Relaxed crystal structures

P (Pm-3m), relaxed in r2SCAN+rVV10:
{"group": "Pm-3m", "cell": {"a": 2.432}, "sites": [["P", "1a", 0, 0, 0]]}

P (P6/mmm), relaxed in r2SCAN+rVV10:
{"group": "P6/mmm", "cell": {"a": 2.626, "c": 2.439}, "sites": [["P", "1a", 0, 0, 0]]}

Si (P6/mmm), relaxed in r2SCAN+rVV10:
{"group": "P6/mmm", "cell": {"a": 2.636, "c": 2.472}, "sites": [["Si", "1a", 0, 0, 0]]}

P (I-43d), relaxed in r2SCAN+rVV10:
{"group": "I-43d", "cell": {"a": 6.451}, "sites": [["P", "16c", 0.1135, 0.1135, 0.1135]]}

P (Im-3m), relaxed in r2SCAN+rVV10:
{"group": "Im-3m", "cell": {"a": 3.05}, "sites": [["P", "2a", 0, 0, 0]]}

P (I41/amd), relaxed in r2SCAN+rVV10:
{"group": "I4_1/amd", "origin": 1, "cell": {"a": 4.894, "c": 2.487}, "sites": [["P", "4a", 0, 0, 0]]}

P (I4/mmm), relaxed in r2SCAN+rVV10:
{"group": "I4/mmm", "cell": {"a": 2.475, "c": 10.572}, "sites": [["P", "4e", 0, 0, 0.1056]]}

P (I4/mcm), relaxed in r2SCAN+rVV10:
{"group": "I4/mcm", "cell": {"a": 7.329, "c": 9.878}, "sites": [["P", "8f", 0, 0, 0.111], ["P", "8h", 0.1584, 0.6584, 0], ["P", "16l", 0.1902, 0.6902, 0.3439]]}

P (Pm-3m), relaxed in LDA:
{"group": "Pm-3m", "cell": {"a": 2.413}, "sites": [["P", "1a", 0, 0, 0]]}

P (Cmmm), relaxed in r2SCAN+rVV10:
{"group": "Cmmm", "cell": {"a": 2.419, "b": 15.429, "c": 2.447}, "sites": [["P", "2a", 0, 0, 0], ["P", "4i", 0, 0.1544, 0]]}
